Relaxed structures: amorphous Be0.8Zr0.2O1.2 on 4H-SiC

The learned potential PET-MAD made the insulator by melting and quenching. DFT then relaxed each cell, the stacks only partly.

A periodic stack with two interfaces, and hydrogen caps where the channel is cut (Be44C120H24O78Si120Zr11), relaxed in r2SCAN:
397
Lattice="9.2284 5.328 0 -9.2284 5.328 0 0 0 43.5505" pbc="T T T"
Si -3.059 5.299 0.015
Si -6.103 5.38 0.03
Si -1.516 8.017 0.008
Si 0.036 0.035 0.067
Si 6.159 5.334 0.341
C 1.574 4.467 0.456
C -3.074 1.801 0.572
C -4.598 4.445 0.647
C -1.516 4.422 0.613
C 4.628 4.432 0.648
C -7.656 4.475 0.637
C -3.069 7.118 0.564
C 0.017 7.132 0.607
C 3.067 7.144 0.566
C 0.014 1.786 0.685
C 3.076 1.803 0.693
C 7.709 4.452 0.654
Si 1.544 4.448 2.444
Si -3.077 1.787 2.529
Si 0.01 1.782 2.53
Si 3.073 1.777 2.53
Si -7.677 4.448 2.511
Si -4.616 4.439 2.516
Si -1.528 4.434 2.492
Si 4.609 4.43 2.546
Si -3.075 7.102 2.488
Si 0.005 7.103 2.492
Si 3.065 7.115 2.475
Si -1.532 9.764 2.564
C -1.538 0.888 3.142
C 1.538 0.888 3.142
C -6.152 3.552 3.142
C -3.076 3.552 3.142
C 0 3.552 3.142
C 3.076 3.552 3.142
C 6.152 3.552 3.142
C -4.614 6.216 3.142
C -1.538 6.216 3.142
C 1.538 6.216 3.142
C 4.614 6.216 3.142
C 0 8.88 3.142
Si -1.538 0.888 5.036
Si 1.538 0.888 5.036
Si -6.152 3.552 5.036
Si -3.076 3.552 5.036
Si 0 3.552 5.036
Si 3.076 3.552 5.036
Si 6.152 3.552 5.036
Si -4.614 6.216 5.036
Si -1.538 6.216 5.036
Si 1.538 6.216 5.036
Si 4.614 6.216 5.036
Si 0 8.88 5.036
C -3.076 1.776 5.666
C 0 1.776 5.666
C 3.076 1.776 5.666
C -7.69 4.44 5.666
C -4.614 4.44 5.666
C -1.538 4.44 5.666
C 1.538 4.44 5.666
C 4.614 4.44 5.666
C 7.69 4.44 5.666
C -3.076 7.104 5.666
C 0 7.104 5.666
C 3.076 7.104 5.666
Si -3.076 1.776 7.554
Si 0 1.776 7.554
Si 3.076 1.776 7.554
Si -7.69 4.44 7.554
Si -4.614 4.44 7.554
Si -1.538 4.44 7.554
Si 1.538 4.44 7.554
Si 4.614 4.44 7.554
Si 7.69 4.44 7.554
Si -3.076 7.104 7.554
Si 0 7.104 7.554
Si 3.076 7.104 7.554
C 0 0 8.178
C -4.614 2.664 8.178
C -1.538 2.664 8.178
C 1.538 2.664 8.178
C 4.614 2.664 8.178
C -6.152 5.328 8.178
C -3.076 5.328 8.178
C 0 5.328 8.178
C 3.076 5.328 8.178
C 6.152 5.328 8.178
C -1.538 7.992 8.178
C 1.538 7.992 8.178
Si 0 0 10.071
Si -4.614 2.664 10.071
Si -1.538 2.664 10.071
Si 1.538 2.664 10.071
Si 4.614 2.664 10.071
Si -6.152 5.328 10.071
Si -3.076 5.328 10.071
Si 0 5.328 10.071
Si 3.076 5.328 10.071
Si 6.152 5.328 10.071
Si -1.538 7.992 10.071
Si 1.538 7.992 10.071
C -3.076 1.776 10.702
C 0 1.776 10.702
C 3.076 1.776 10.702
C -7.69 4.44 10.702
C -4.614 4.44 10.702
C -1.538 4.44 10.702
C 1.538 4.44 10.702
C 4.614 4.44 10.702
C 7.69 4.44 10.702
C -3.076 7.104 10.702
C 0 7.104 10.702
C 3.076 7.104 10.702
H -3.076 1.776 11.772
H 0 1.776 11.772
H 3.076 1.776 11.772
H -7.69 4.44 11.772
H -4.614 4.44 11.772
H -1.538 4.44 11.772
H 1.538 4.44 11.772
H 4.614 4.44 11.772
H 7.69 4.44 11.772
H -3.076 7.104 11.772
H 0 7.104 11.772
H 3.076 7.104 11.772
H -3.076 1.776 15.632
H 0 1.776 15.632
H 3.076 1.776 15.632
H -7.69 4.44 15.632
H -4.614 4.44 15.632
H -1.538 4.44 15.632
H 1.538 4.44 15.632
H 4.614 4.44 15.632
H 7.69 4.44 15.632
H -3.076 7.104 15.632
H 0 7.104 15.632
H 3.076 7.104 15.632
C -3.076 1.776 16.702
C 0 1.776 16.702
C 3.076 1.776 16.702
C -7.69 4.44 16.702
C -4.614 4.44 16.702
C -1.538 4.44 16.702
C 1.538 4.44 16.702
C 4.614 4.44 16.702
C 7.69 4.44 16.702
C -3.076 7.104 16.702
C 0 7.104 16.702
C 3.076 7.104 16.702
Si 0 0 17.333
Si -4.614 2.664 17.333
Si -1.538 2.664 17.333
Si 1.538 2.664 17.333
Si 4.614 2.664 17.333
Si -6.152 5.328 17.333
Si -3.076 5.328 17.333
Si 0 5.328 17.333
Si 3.076 5.328 17.333
Si 6.152 5.328 17.333
Si -1.538 7.992 17.333
Si 1.538 7.992 17.333
C 0 0 19.227
C -4.614 2.664 19.227
C -1.538 2.664 19.227
C 1.538 2.664 19.227
C 4.614 2.664 19.227
C -6.152 5.328 19.227
C -3.076 5.328 19.227
C 0 5.328 19.227
C 3.076 5.328 19.227
C 6.152 5.328 19.227
C -1.538 7.992 19.227
C 1.538 7.992 19.227
Si -3.076 1.776 19.85
Si 0 1.776 19.85
Si 3.076 1.776 19.85
Si -7.69 4.44 19.85
Si -4.614 4.44 19.85
Si -1.538 4.44 19.85
Si 1.538 4.44 19.85
Si 4.614 4.44 19.85
Si 7.69 4.44 19.85
Si -3.076 7.104 19.85
Si 0 7.104 19.85
Si 3.076 7.104 19.85
C -3.076 1.776 21.738
C 0 1.776 21.738
C 3.076 1.776 21.738
C -7.69 4.44 21.738
C -4.614 4.44 21.738
C -1.538 4.44 21.738
C 1.538 4.44 21.738
C 4.614 4.44 21.738
C 7.69 4.44 21.738
C -3.076 7.104 21.738
C 0 7.104 21.738
C 3.076 7.104 21.738
Si -1.538 0.888 22.369
Si 1.538 0.888 22.369
Si -6.152 3.552 22.369
Si -3.076 3.552 22.369
Si 0 3.552 22.369
Si 3.076 3.552 22.369
Si 6.152 3.552 22.369
Si -4.614 6.216 22.369
Si -1.538 6.216 22.369
Si 1.538 6.216 22.369
Si 4.614 6.216 22.369
Si 0 8.88 22.369
C -1.538 0.888 24.262
C 1.538 0.888 24.262
C -6.152 3.552 24.262
C -3.076 3.552 24.262
C 0 3.552 24.262
C 3.076 3.552 24.262
C 6.152 3.552 24.262
C -4.614 6.216 24.262
C -1.538 6.216 24.262
C 1.538 6.216 24.262
C 4.614 6.216 24.262
C 0 8.88 24.262
Si -0.004 1.76 24.905
Si 3.071 1.779 24.903
Si -4.622 4.426 24.884
Si -1.538 4.439 24.862
Si 1.533 4.437 24.918
Si 4.609 4.437 24.873
Si -3.081 7.116 24.9
Si -0.005 7.088 24.912
Si 3.082 7.11 24.879
Si 6.148 7.092 24.895
Si -1.533 9.767 24.894
Si 1.534 9.767 24.904
C -1.569 4.424 26.713
C 4.585 4.432 26.732
C -0.028 1.735 26.81
C 3.052 1.77 26.8
C -4.635 4.405 26.76
C -0.011 7.046 26.835
C 6.139 7.049 26.804
C -3.099 7.128 26.817
C 3.086 7.11 26.751
C -1.529 9.746 26.772
C 1.527 9.749 26.793
C 1.521 4.422 26.851
Si -1.576 2.647 27.331
Si -3.119 5.324 27.293
Si 1.502 2.621 27.443
Si 4.563 2.689 27.426
Si 6.143 5.243 27.381
Si -6.155 5.314 27.404
Si 3.077 5.352 27.367
Si -1.524 7.985 27.421
Si 1.556 7.958 27.369
Si -0.058 5.243 27.479
Si 4.627 7.962 27.452
Si -0.003 10.604 27.498
O -3.07 5.266 28.912
O -1.644 2.84 28.992
O 6.057 4.916 29.009
O -6.057 5.399 28.992
O 3.283 5.548 28.994
O 1.605 7.887 29.016
O 1.235 2.587 29.065
O 4.465 2.962 29.059
O -0.307 4.891 29.124
O 4.681 7.833 29.118
O -1.344 8.148 29.075
O 0.004 10.354 29.137
Be -1.847 4.514 29.527
Be 4.496 4.61 29.582
Be 0.23 8.588 29.616
Be -0.061 3.259 29.682
Be 3.099 7.071 29.725
Be -2.253 9.229 29.849
Be -3.027 2.546 30.027
Be -3.895 5.067 30.302
Be -6.388 5.123 30.417
Be -5.05 7.527 30.43
Be 1.55 2.057 30.641
O -2.671 4.064 30.839
Be 0.318 10.447 30.892
O -4.191 6.427 31.01
O 6.63 6.745 30.96
O 2.883 2.665 31.109
O 4.327 4.723 31.133
O -7.562 5.843 31.114
O 0.282 8.896 31.114
O 0.011 2.712 31.183
O -5.324 4.31 31.207
O 2.849 7.141 31.266
O -2.373 9.231 31.386
Be 2.96 4.096 31.554
Be -1.249 1.772 31.822
Be 1.741 6.283 31.987
Be 3.188 8.469 31.976
O 1.699 4.763 32.051
Be -4.764 5.559 32.194
Be -2.291 4.413 32.312
Zr 5.782 5.428 32.305
O -0.412 0.35 32.373
Be 0.486 3.763 32.496
O -0.846 4.632 32.779
Zr -0.859 8.688 32.792
O 0.626 6.981 32.857
O -3.502 4.954 33.156
Be -0.585 6.058 33.177
O -2.116 1.898 33.262
O -5.792 6.021 33.251
O 2.763 8.743 33.419
Zr -7.739 6.096 33.549
O -1.801 6.991 33.497
O 0.868 2.673 33.733
O 7.061 4.73 33.916
O 4.555 5.107 33.942
Be 7.974 6.015 33.854
Be -3.075 6.269 33.934
Be 1.559 7.842 34.014
O 0.408 9.012 34.404
Be -2.612 2.724 34.475
Zr -5.166 4.54 34.742
O -4.107 2.768 34.863
O -0.239 0.866 35.038
Be 5.893 4.738 35.039
O 2.018 6.736 35.043
Be -0.056 2.534 35.14
O -4.054 6.385 35.105
O -1.532 3.138 35.446
O -6.983 5.366 35.452
Zr 3.484 5.411 35.668
O -3.358 8.689 35.719
Be -4.615 7.814 35.838
O 3.262 3.337 35.95
O 5.454 5.827 36.201
Zr 0.267 9.868 36.349
O 0.643 2.989 36.621
Be -3.756 5.928 36.627
Be 1.781 7.044 36.575
O -4.193 4.432 36.714
Be -2.388 8.344 36.8
Zr -3.86 2.444 37.02
Be -1.111 3.274 36.972
O 3.411 7.143 37.129
Be 0.652 4.483 37.174
O 0.739 8.053 37.153
O 1.783 5.481 37.261
O -2.474 6.819 37.252
O -4.86 6.851 37.34
Zr 2.352 1.967 37.377
O -1.559 9.53 37.445
O -0.803 4.733 37.509
O -8.1 5.631 37.804
O -1.947 2.291 37.881
Be -1.286 6.085 37.884
Be 2.657 6.262 38.422
Be -3.707 7.142 38.45
Be 6.597 4.463 38.621
Be 0.558 7.781 38.777
O 5.522 3.354 38.858
O 2.805 2.812 39.04
Be -1.567 1.446 39.101
Be 4.011 3.779 39.069
O 3.778 5.324 39.082
O -0.711 6.815 39.134
Be -8.67 5.344 39.222
O -4.194 2.781 39.289
O 1.956 7.257 39.401
O 6.527 5.724 39.582
O -3.428 6.023 39.585
O -0.181 1.258 39.763
O -6.361 4.454 39.801
O 0.356 9.195 39.766
Be 1.915 8.593 40.194
Zr -4.591 4.49 40.409
Zr 4.765 6.439 40.368
Zr -1.695 6.429 40.784
Be -0.085 1.554 41.283
Be 0.03 9.166 41.315
Be 3.025 1.815 41.559
O 1.522 2.242 41.916
O -1.288 2.418 41.905
O 4.269 2.683 41.923
O -4.579 2.812 41.858
O -3.056 5.246 41.936
O -0.282 5.514 41.865
O 3.706 5.551 41.91
O -1.402 8.169 41.884
O 1.363 8.321 41.864
O 9.162 5.303 41.993
O -5.887 5.609 41.975
Si 3.175 5.39 43.431
Si -1.471 2.645 43.482
Si 1.535 2.628 43.528
Si -4.63 2.709 43.5
Si 4.574 2.663 43.51
Si -0.021 5.359 43.465
Si 1.533 8.061 43.474
